Relaxed structures from a DFT study of Sc on Zn's site at the I2 stacking fault on (0001) in ZnO (P63mc)

They can include metastable forms and reference structures, such as a clean host or a free molecule. Learned potentials proposed many of the starting structures, and made any amorphous part.

A guest at one site (O120ScZn119, charge +1), relaxed in r2SCAN:
240
Lattice="9.7068 -5.6042 0 0 11.2085 0 -1.6178 -0.934 26.0828" pbc="T T T"
Zn 3.236 0.002 -0.002
Zn 1.62 2.8 -0.002
Zn 4.851 2.8 -0.002
O 4.853 -2.804 1.961
O 8.088 -2.802 1.961
O -0.001 -0.001 1.963
O 3.236 0.006 1.991
O 6.472 -0.001 1.963
O 1.623 2.798 1.991
O 4.848 2.798 1.991
O 8.09 2.803 1.961
O -0.001 5.603 1.961
O 3.236 5.605 1.963
O 6.472 5.603 1.96
O 1.619 8.404 1.961
Zn 6.471 -3.737 2.57
Zn 1.61 -0.941 2.573
Zn 4.861 -0.941 2.573
Zn 8.09 -0.935 2.575
Zn -0.009 1.864 2.573
Zn 3.236 1.867 2.616
Zn 6.48 1.864 2.573
Zn 1.617 4.679 2.573
Zn 4.855 4.679 2.573
Zn 8.088 4.669 2.575
Zn 0 7.472 2.57
Zn 3.236 7.473 2.575
O 6.471 -3.737 4.556
O 1.609 -0.943 4.565
O 4.863 -0.943 4.565
O 8.088 -0.934 4.561
O -0.012 1.864 4.565
O 3.236 1.867 4.643
O 6.483 1.864 4.565
O 1.615 4.682 4.565
O 4.856 4.682 4.565
O 8.09 4.67 4.561
O 0 7.472 4.556
O 3.236 7.471 4.561
Zn 3.236 -0.044 5.137
Zn 1.58 2.823 5.138
Zn 4.892 2.823 5.137
Zn 4.855 -2.815 5.177
Zn 8.077 -2.798 5.177
Zn -0.005 -0.003 5.183
Zn 6.476 -0.003 5.183
Zn 8.101 2.806 5.177
Zn -0.01 5.612 5.177
Zn 3.236 5.609 5.183
Zn 6.481 5.612 5.177
Zn 1.616 8.393 5.177
O 4.85 -2.821 7.16
O 8.075 -2.79 7.16
O 0.016 0.008 7.169
O 3.236 -0.03 7.165
O 6.456 0.008 7.169
O 1.592 2.816 7.165
O 4.879 2.816 7.165
O 8.103 2.814 7.16
O -0.018 5.61 7.161
O 3.236 5.586 7.169
O 6.489 5.61 7.16
O 1.622 8.387 7.16
Zn 6.471 -3.737 7.804
Zn 1.588 -0.983 7.806
Zn 4.883 -0.983 7.807
Zn 8.079 -0.929 7.803
Zn -0.057 1.866 7.806
Sc 3.236 1.868 7.757
Zn 6.529 1.866 7.807
Zn 1.591 4.72 7.807
Zn 4.881 4.72 7.807
Zn 8.099 4.676 7.803
Zn 0 7.472 7.804
Zn 3.236 7.46 7.803
O 6.472 -3.737 9.775
O 1.621 -0.93 9.773
O 4.85 -0.93 9.773
O 8.089 -0.934 9.774
O 0.006 1.868 9.773
O 3.236 1.868 9.753
O 6.466 1.868 9.773
O 1.62 4.665 9.773
O 4.852 4.665 9.773
O 8.089 4.67 9.774
O 0 7.472 9.775
O 3.236 7.472 9.774
Zn 4.854 -2.807 10.425
Zn 8.085 -2.801 10.425
Zn -0.004 -0.003 10.425
Zn 6.475 -0.003 10.425
Zn 8.093 2.804 10.425
Zn -0.003 5.606 10.425
Zn 3.236 5.608 10.425
Zn 6.475 5.606 10.425
Zn 1.618 8.402 10.425
Zn 3.236 -0.032 10.452
Zn 1.591 2.818 10.452
Zn 4.881 2.818 10.452
O 4.854 -2.8 12.394
O 8.092 -2.804 12.394
O 0.001 0 12.394
O 3.236 0.003 12.402
O 6.471 0 12.394
O 1.622 2.8 12.402
O 4.85 2.799 12.402
O 8.087 2.801 12.394
O 0.002 5.602 12.394
O 3.236 5.603 12.394
O 6.47 5.602 12.394
O 1.619 8.408 12.394
Zn 8.088 -4.672 13.043
Zn 3.236 -1.873 13.049
Zn 6.473 -1.87 13.043
Zn 8.091 0.933 13.043
Zn -0.003 3.738 13.049
Zn 6.475 3.738 13.049
Zn 1.618 6.54 13.043
Zn 4.854 6.539 13.043
Zn -0.001 9.339 13.043
Zn 1.613 0.93 13.053
Zn 4.859 0.93 13.054
Zn 3.236 3.742 13.054
O 8.089 -4.671 15.014
O 3.236 -1.868 15.017
O 6.472 -1.869 15.014
O 1.618 0.933 15.02
O 4.854 0.933 15.021
O 8.09 0.933 15.014
O 0.001 3.735 15.017
O 3.236 3.736 15.021
O 6.471 3.735 15.018
O 1.618 6.538 15.014
O 4.854 6.538 15.014
O 0 9.34 15.014
Zn 6.472 -3.737 15.657
Zn 1.617 -0.936 15.66
Zn 4.855 -0.936 15.66
Zn 8.089 -0.934 15.659
Zn -0.002 1.867 15.66
Zn 3.236 1.867 15.662
Zn 6.474 1.867 15.661
Zn 1.617 4.671 15.66
Zn 4.855 4.671 15.661
Zn 8.09 4.67 15.658
Zn 0 7.472 15.657
Zn 3.236 7.471 15.659
O 6.472 -3.737 17.628
O 1.618 -0.935 17.629
O 4.854 -0.935 17.629
O 8.089 -0.935 17.629
O 0 1.867 17.629
O 3.236 1.867 17.631
O 6.472 1.867 17.63
O 1.618 4.67 17.629
O 4.854 4.67 17.63
O 8.089 4.669 17.628
O 0 7.472 17.628
O 3.236 7.472 17.629
Zn 8.089 -4.671 18.264
Zn 3.236 -1.869 18.264
Zn 6.472 -1.869 18.265
Zn 1.618 0.933 18.264
Zn 4.854 0.933 18.265
Zn 8.09 0.933 18.264
Zn 0 3.735 18.264
Zn 3.236 3.736 18.265
Zn 6.472 3.736 18.265
Zn 1.618 6.538 18.265
Zn 4.854 6.538 18.264
Zn 0 9.34 18.264
O 8.09 -4.671 20.238
O 3.236 -1.868 20.238
O 6.471 -1.869 20.239
O 1.618 0.933 20.238
O 4.853 0.933 20.238
O 8.09 0.933 20.238
O 0.001 3.735 20.238
O 3.236 3.735 20.238
O 6.472 3.736 20.239
O 1.618 6.537 20.239
O 4.854 6.538 20.238
O 0.001 9.34 20.238
Zn 6.473 -3.737 20.866
Zn 1.618 -0.934 20.868
Zn 4.853 -0.934 20.867
Zn 8.09 -0.935 20.866
Zn 0.001 1.867 20.868
Zn 3.235 1.867 20.868
Zn 6.471 1.867 20.866
Zn 1.618 4.669 20.867
Zn 4.853 4.669 20.866
Zn 8.091 4.67 20.868
Zn 0.001 7.473 20.866
Zn 3.236 7.473 20.866
O 6.473 -3.738 22.844
O 1.618 -0.932 22.846
O 4.852 -0.934 22.846
O 8.091 -0.936 22.844
O 0.002 1.866 22.846
O 3.234 1.866 22.846
O 6.47 1.866 22.844
O 1.618 4.668 22.846
O 4.852 4.668 22.844
O 8.091 4.67 22.846
O 0 7.474 22.844
O 3.236 7.474 22.844
Zn 8.092 -4.67 23.469
Zn 3.234 -1.867 23.469
Zn 6.471 -1.869 23.462
Zn 1.618 0.933 23.475
Zn 4.851 0.934 23.469
Zn 8.089 0.933 23.462
Zn 0.001 3.733 23.469
Zn 3.235 3.733 23.469
Zn 6.472 3.735 23.462
Zn 1.618 6.537 23.462
Zn 4.854 6.537 23.462
Zn 0.002 9.341 23.469
O 6.47 -1.868 25.444
O 8.089 0.933 25.444
O 6.473 3.736 25.444
O 1.618 6.536 25.444
O 4.854 6.537 25.444
O 8.094 -4.668 25.453
O 3.231 -1.866 25.453
O 1.618 0.933 25.459
O 4.849 0.936 25.453
O 0 3.73 25.453
O 3.236 3.73 25.452
O 0.005 9.342 25.453
Zn 6.471 -3.736 26.058
Zn 4.854 -0.935 26.06
Zn 8.088 -0.935 26.058
Zn 6.472 1.868 26.058
Zn 1.618 4.669 26.06
Zn 4.855 4.669 26.058
Zn 8.089 4.669 26.06
Zn 0.001 7.471 26.058
Zn 3.235 7.471 26.058

A guest at one site (O120ScZn119, charge +1), relaxed in r2SCAN:
240
Lattice="9.7068 -5.6042 0 0 11.2085 0 -1.6178 -0.934 26.0828" pbc="T T T"
Zn 3.236 -0.032 0.022
Zn 1.591 2.817 0.022
Zn 4.88 2.817 0.022
O 4.853 -2.801 1.959
O 8.091 -2.804 1.959
O 0.001 0 1.959
O 3.236 0.003 1.968
O 6.47 0 1.959
O 1.621 2.799 1.968
O 4.85 2.799 1.968
O 8.087 2.801 1.959
O 0.002 5.602 1.959
O 3.236 5.602 1.96
O 6.47 5.602 1.959
O 1.618 8.407 1.959
Zn 6.471 -3.737 2.605
Zn 1.613 -0.937 2.612
Zn 4.858 -0.937 2.612
Zn 8.089 -0.935 2.606
Zn -0.004 1.865 2.612
Zn 3.236 1.867 2.623
Zn 6.475 1.865 2.613
Zn 1.618 4.674 2.613
Zn 4.853 4.674 2.613
Zn 8.089 4.669 2.606
Zn 0 7.471 2.605
Zn 3.236 7.472 2.606
O 6.471 -3.737 4.572
O 1.618 -0.935 4.576
O 4.853 -0.935 4.576
O 8.089 -0.935 4.572
O 0 1.867 4.576
O 3.236 1.867 4.583
O 6.471 1.867 4.576
O 1.618 4.669 4.576
O 4.853 4.669 4.576
O 8.09 4.67 4.572
O 0 7.472 4.572
O 3.236 7.471 4.572
Zn 4.853 -2.804 5.215
Zn 8.088 -2.802 5.216
Zn -0.001 -0.001 5.218
Zn 3.236 -0.003 5.221
Zn 6.472 -0.001 5.218
Zn 1.616 2.802 5.221
Zn 4.855 2.802 5.221
Zn 8.09 2.802 5.215
Zn -0.001 5.604 5.215
Zn 3.236 5.604 5.218
Zn 6.473 5.604 5.215
Zn 1.618 8.404 5.216
O 4.853 -2.802 7.185
O 8.089 -2.802 7.185
O 0 0 7.187
O 3.235 0 7.189
O 6.471 0 7.187
O 1.617 2.802 7.189
O 4.853 2.802 7.189
O 8.089 2.802 7.185
O -0.001 5.604 7.185
O 3.235 5.604 7.187
O 6.471 5.604 7.185
O 1.617 8.406 7.185
Zn 6.471 -3.736 7.821
Zn 1.617 -0.935 7.823
Zn 4.853 -0.935 7.822
Zn 8.089 -0.934 7.821
Zn -0.001 1.868 7.823
Zn 3.235 1.868 7.824
Zn 6.472 1.868 7.822
Zn 1.617 4.67 7.822
Zn 4.854 4.671 7.822
Zn 8.089 4.67 7.822
Zn 0 7.472 7.821
Zn 3.235 7.473 7.821
O 6.47 -3.735 9.794
O 1.617 -0.934 9.797
O 4.852 -0.933 9.796
O 8.088 -0.934 9.795
O -0.001 1.868 9.797
O 3.235 1.868 9.797
O 6.472 1.869 9.795
O 1.617 4.669 9.796
O 4.854 4.671 9.795
O 8.09 4.671 9.795
O 0 7.472 9.794
O 3.235 7.472 9.795
Zn 4.852 -2.801 10.425
Zn 8.088 -2.802 10.426
Zn 0 0.001 10.429
Zn 3.235 0.001 10.429
Zn 6.47 0.001 10.425
Zn 1.617 2.802 10.429
Zn 4.854 2.803 10.425
Zn 8.09 2.803 10.425
Zn -0.001 5.603 10.425
Zn 3.236 5.603 10.425
Zn 6.472 5.606 10.425
Zn 1.617 8.406 10.426
O 4.85 -2.8 12.408
O 8.088 -2.801 12.408
O 0.001 0.002 12.412
O 3.233 0.002 12.412
O 6.468 0.003 12.408
O 1.617 2.801 12.412
O 4.853 2.803 12.408
O 8.091 2.804 12.408
O -0.001 5.602 12.408
O 3.235 5.602 12.408
O 6.473 5.607 12.408
O 1.617 8.406 12.408
Zn 8.09 -4.668 13.036
Zn 3.233 -1.867 13.036
Zn 6.469 -1.866 13.029
Zn 1.617 0.935 13.043
Zn 4.851 0.936 13.036
Zn 8.088 0.935 13.029
Zn -0.001 3.734 13.036
Zn 3.235 3.734 13.036
Zn 6.472 3.738 13.029
Zn 1.617 6.537 13.029
Zn 4.853 6.539 13.029
Zn 0.002 9.342 13.036
O 8.092 -4.666 15.025
O 3.23 -1.865 15.025
O 6.469 -1.866 15.016
O 1.617 0.935 15.032
O 4.848 0.938 15.025
O 8.088 0.935 15.016
O -0.001 3.732 15.025
O 3.235 3.732 15.025
O 6.472 3.738 15.016
O 1.617 6.537 15.016
O 4.852 6.539 15.016
O 0.004 9.344 15.025
Zn 6.47 -3.734 15.632
Zn 4.852 -0.933 15.634
Zn 8.087 -0.933 15.632
Zn 6.471 1.87 15.632
Zn 1.617 4.671 15.633
Zn 4.854 4.671 15.632
Zn 8.088 4.671 15.634
Zn 0 7.472 15.632
Zn 3.234 7.472 15.632
Zn 1.617 -0.93 15.654
Zn 0.001 1.868 15.654
Zn 3.232 1.868 15.654
O 6.469 -3.734 17.617
O 1.617 -0.927 17.647
O 4.853 -0.934 17.619
O 8.087 -0.933 17.617
O 0.004 1.866 17.647
O 3.229 1.866 17.647
O 6.471 1.87 17.617
O 1.617 4.672 17.619
O 4.854 4.671 17.617
O 8.087 4.671 17.619
O 0 7.472 17.617
O 3.234 7.472 17.617
Zn 8.079 -4.673 18.229
Zn 3.242 -1.873 18.229
Zn 6.471 -1.868 18.231
Zn 4.861 0.931 18.229
Zn 8.088 0.935 18.227
Zn -0.002 3.747 18.229
Zn 3.236 3.746 18.229
Zn 6.469 3.737 18.231
Zn 1.617 6.54 18.231
Zn 4.852 6.539 18.227
Zn -0.009 9.336 18.229
Zn 1.617 0.935 18.272
O 8.076 -4.673 20.221
O 3.244 -1.876 20.221
O 6.469 -1.867 20.217
O 4.865 0.931 20.221
O 8.088 0.935 20.211
O -0.004 3.749 20.221
O 3.237 3.749 20.22
O 6.471 3.737 20.217
O 1.617 6.538 20.217
O 4.853 6.539 20.211
O -0.01 9.333 20.221
O 1.617 0.935 20.299
Zn 6.459 -3.731 20.832
Zn 1.617 -0.977 20.793
Zn 4.858 -0.936 20.838
Zn 8.078 -0.926 20.832
Zn -0.039 1.891 20.793
Zn 3.273 1.891 20.793
Zn 6.482 1.874 20.832
Zn 1.617 4.677 20.838
Zn 4.863 4.679 20.832
Zn 8.083 4.668 20.838
Zn -0.003 7.46 20.832
Zn 3.237 7.46 20.832
O 6.456 -3.723 22.816
O 1.617 -0.964 22.819
O 4.837 -0.924 22.824
O 8.07 -0.928 22.816
O -0.026 1.883 22.82
O 3.261 1.883 22.82
O 6.484 1.881 22.816
O 1.617 4.653 22.824
O 4.87 4.677 22.816
O 8.104 4.68 22.824
O 0.003 7.454 22.816
O 3.231 7.454 22.816
Sc 1.617 0.934 23.412
Zn 8.031 -4.671 23.461
Zn 3.265 -1.917 23.461
Zn 6.46 -1.862 23.458
Zn 4.91 0.933 23.461
Zn 8.088 0.934 23.459
Zn 6.481 3.743 23.458
Zn -0.028 3.787 23.461
Zn 3.262 3.787 23.461
Zn 1.617 6.527 23.458
Zn 4.853 6.539 23.459
Zn -0.031 9.292 23.461
O 8.095 -4.67 25.427
O 3.232 -1.864 25.427
O 6.471 -1.869 25.429
O 1.618 0.933 25.406
O 4.848 0.934 25.427
O 8.089 0.933 25.429
O 0.002 3.73 25.427
O 3.233 3.73 25.427
O 6.471 3.736 25.429
O 1.618 6.537 25.429
O 4.853 6.538 25.429
O 0.004 9.344 25.427
Zn 6.468 -3.735 26.077
Zn 4.857 -0.937 26.078
Zn 8.086 -0.932 26.077
Zn 6.475 1.869 26.077
Zn 1.618 4.674 26.078
Zn 4.857 4.672 26.077
Zn 8.085 4.667 26.078
Zn -0.001 7.468 26.077
Zn 3.236 7.468 26.077

A guest at one site (O120ScZn119, charge +1), relaxed in r2SCAN:
240
Lattice="9.7068 -5.6042 0 0 11.2085 0 -1.6178 -0.934 26.0828" pbc="T T T"
O 0 0 1.93
O 4.853 -2.802 1.953
O 8.093 -2.807 1.95
O 3.23 -0.001 1.951
O 6.471 0 1.953
O 1.614 2.797 1.95
O 4.853 2.802 1.953
O 8.091 2.807 1.951
O 0 5.604 1.953
O 3.236 5.604 1.953
O 6.477 5.603 1.951
O 1.615 8.411 1.951
Zn 6.468 -3.734 2.602
Zn 1.645 -0.95 2.628
Zn 4.857 -0.936 2.601
Zn 8.089 -0.931 2.601
Zn 0 1.899 2.628
Zn 3.239 1.87 2.602
Zn 6.468 1.866 2.601
Zn 1.618 4.674 2.601
Zn 4.85 4.668 2.601
Zn 8.062 4.655 2.628
Zn 0 7.468 2.602
Zn 3.239 7.47 2.601
O 6.473 -3.737 4.566
O 1.615 -0.932 4.574
O 4.852 -0.933 4.566
O 8.09 -0.936 4.566
O 0 1.864 4.574
O 3.234 1.867 4.566
O 6.473 1.869 4.566
O 1.618 4.668 4.565
O 4.855 4.671 4.566
O 8.092 4.672 4.574
O 0 7.474 4.566
O 3.234 7.474 4.566
Zn 4.853 -2.802 5.212
Zn 8.085 -2.8 5.219
Zn 0 0 5.23
Zn 3.24 0.003 5.219
Zn 6.471 0 5.211
Zn 1.622 2.804 5.219
Zn 4.854 2.802 5.212
Zn 8.089 2.797 5.219
Zn 0 5.604 5.212
Zn 3.236 5.604 5.211
Zn 6.467 5.607 5.219
Zn 1.618 8.401 5.219
O 4.854 -2.802 7.178
O 8.089 -2.802 7.183
O 0 0 7.19
O 3.235 0 7.183
O 6.471 0 7.178
O 1.618 2.802 7.183
O 4.853 2.802 7.178
O 8.089 2.803 7.183
O 0 5.605 7.178
O 3.236 5.604 7.178
O 6.472 5.604 7.183
O 1.618 8.407 7.183
Zn 6.47 -3.736 7.824
Zn 1.62 -0.935 7.827
Zn 4.855 -0.935 7.822
Zn 8.089 -0.932 7.822
Zn 0 1.87 7.827
Zn 3.237 1.869 7.824
Zn 6.47 1.867 7.822
Zn 1.618 4.672 7.822
Zn 4.852 4.67 7.822
Zn 8.087 4.669 7.827
Zn 0 7.471 7.824
Zn 3.237 7.472 7.822
O 6.471 -3.736 9.793
O 1.619 -0.934 9.796
O 4.854 -0.934 9.791
O 8.089 -0.934 9.791
O 0.001 1.869 9.795
O 3.237 1.869 9.793
O 6.472 1.868 9.791
O 1.618 4.671 9.792
O 4.854 4.671 9.791
O 8.089 4.67 9.796
O 0 7.472 9.793
O 3.236 7.473 9.791
Zn 4.853 -2.801 10.43
Zn 8.089 -2.801 10.43
Zn 0 0 10.432
Zn 3.237 0.001 10.43
Zn 6.472 0 10.429
Zn 1.619 2.803 10.43
Zn 4.855 2.803 10.429
Zn 8.089 2.802 10.43
Zn 0 5.604 10.43
Zn 3.236 5.605 10.429
Zn 6.471 5.605 10.43
Zn 1.618 8.406 10.43
O 4.852 -2.802 12.408
O 8.089 -2.803 12.408
O 0 0 12.41
O 3.236 0.002 12.409
O 6.472 0 12.408
O 1.619 2.803 12.409
O 4.855 2.803 12.408
O 8.089 2.802 12.409
O -0.001 5.604 12.408
O 3.235 5.606 12.408
O 6.471 5.605 12.409
O 1.617 8.407 12.409
Zn 8.089 -4.671 13.041
Zn 3.234 -1.867 13.039
Zn 6.471 -1.869 13.038
Zn 1.618 0.934 13.04
Zn 4.855 0.935 13.039
Zn 8.089 0.934 13.04
Zn 0 3.735 13.039
Zn 3.237 3.737 13.039
Zn 6.473 3.737 13.041
Zn 1.617 6.539 13.039
Zn 4.853 6.539 13.04
Zn -0.001 9.341 13.041
O 8.089 -4.672 15.025
O 3.234 -1.867 15.022
O 6.471 -1.87 15.022
O 1.617 0.934 15.024
O 4.856 0.936 15.022
O 8.089 0.936 15.024
O 0 3.734 15.022
O 3.238 3.738 15.022
O 6.473 3.738 15.024
O 1.616 6.54 15.022
O 4.855 6.538 15.024
O -0.002 9.342 15.025
Zn 6.473 -3.737 15.648
Zn 1.616 -0.934 15.649
Zn 4.853 -0.934 15.641
Zn 8.089 -0.934 15.641
Zn -0.002 1.867 15.648
Zn 3.236 1.868 15.641
Zn 6.472 1.871 15.649
Zn 1.618 4.67 15.641
Zn 4.856 4.67 15.649
Zn 0 7.475 15.649
Zn 3.236 7.473 15.642
Zn 8.089 4.671 15.655
O 6.475 -3.738 17.632
O 1.613 -0.936 17.632
O 4.853 -0.934 17.623
O 8.089 -0.932 17.623
O -0.004 1.866 17.632
O 3.234 1.868 17.623
O 6.471 1.873 17.632
O 1.618 4.67 17.623
O 4.858 4.668 17.632
O 8.089 4.67 17.639
O 0 7.477 17.632
O 3.237 7.472 17.623
Zn 3.236 -1.869 18.238
Zn 6.472 -1.867 18.238
Zn 1.618 0.934 18.24
Zn 4.852 0.934 18.238
Zn 8.089 0.934 18.24
Zn -0.001 3.737 18.238
Zn 3.235 3.735 18.238
Zn 1.619 6.538 18.238
Zn 4.853 6.538 18.24
Zn 8.089 -4.673 18.26
Zn 6.473 3.738 18.26
Zn -0.002 9.342 18.26
O 3.236 -1.869 20.223
O 6.472 -1.867 20.223
O 1.619 0.935 20.226
O 4.852 0.934 20.223
O 8.089 0.933 20.226
O -0.001 3.737 20.223
O 3.235 3.735 20.223
O 1.619 6.539 20.223
O 4.853 6.539 20.226
O 8.089 -4.676 20.253
O 6.477 3.74 20.254
O -0.005 9.344 20.254
Zn 6.464 -3.73 20.836
Zn 1.627 -0.93 20.835
Zn 4.854 -0.934 20.833
Zn 8.089 -0.935 20.837
Zn 0.008 1.874 20.835
Zn 3.237 1.869 20.837
Zn 6.47 1.859 20.835
Zn 1.618 4.67 20.833
Zn 4.845 4.674 20.836
Zn 0.001 7.463 20.836
Zn 3.235 7.473 20.837
Zn 8.089 4.671 20.878
O 6.462 -3.728 22.827
O 1.63 -0.93 22.828
O 4.853 -0.934 22.818
O 8.089 -0.933 22.823
O 0.009 1.877 22.827
O 3.235 1.868 22.823
O 6.469 1.856 22.828
O 1.618 4.67 22.818
O 4.841 4.674 22.828
O 0.003 7.46 22.828
O 3.236 7.472 22.823
O 8.089 4.67 22.905
Zn 8.089 -4.626 23.399
Zn 3.248 -1.873 23.439
Zn 6.469 -1.855 23.439
Zn 1.623 0.937 23.445
Zn 4.843 0.926 23.439
Zn 8.089 0.928 23.445
Zn 0.002 3.749 23.439
Zn 3.224 3.731 23.439
Zn 6.433 3.714 23.399
Zn 1.628 6.53 23.439
Zn 4.848 6.541 23.445
Zn 0.038 9.319 23.4
O 8.089 -4.641 25.426
O 3.25 -1.881 25.422
O 6.475 -1.85 25.422
O 1.603 0.925 25.43
O 4.836 0.927 25.422
O 8.089 0.951 25.431
O 3.222 3.723 25.422
O 6.446 3.721 25.426
O -0.003 3.754 25.422
O 1.636 6.532 25.422
O 4.869 6.529 25.431
O 0.026 9.325 25.427
Sc 8.089 4.67 26.019
Zn 6.442 -3.688 26.068
Zn 1.675 -0.933 26.068
Zn 4.854 -0.934 26.066
Zn 6.444 1.817 26.068
Zn 0.03 1.916 26.068
Zn 3.225 1.862 26.065
Zn -1.617 4.682 26.065
Zn 1.618 4.67 26.065
Zn 4.797 4.671 26.068
Zn 0.028 7.422 26.068
Zn 3.246 7.466 26.065
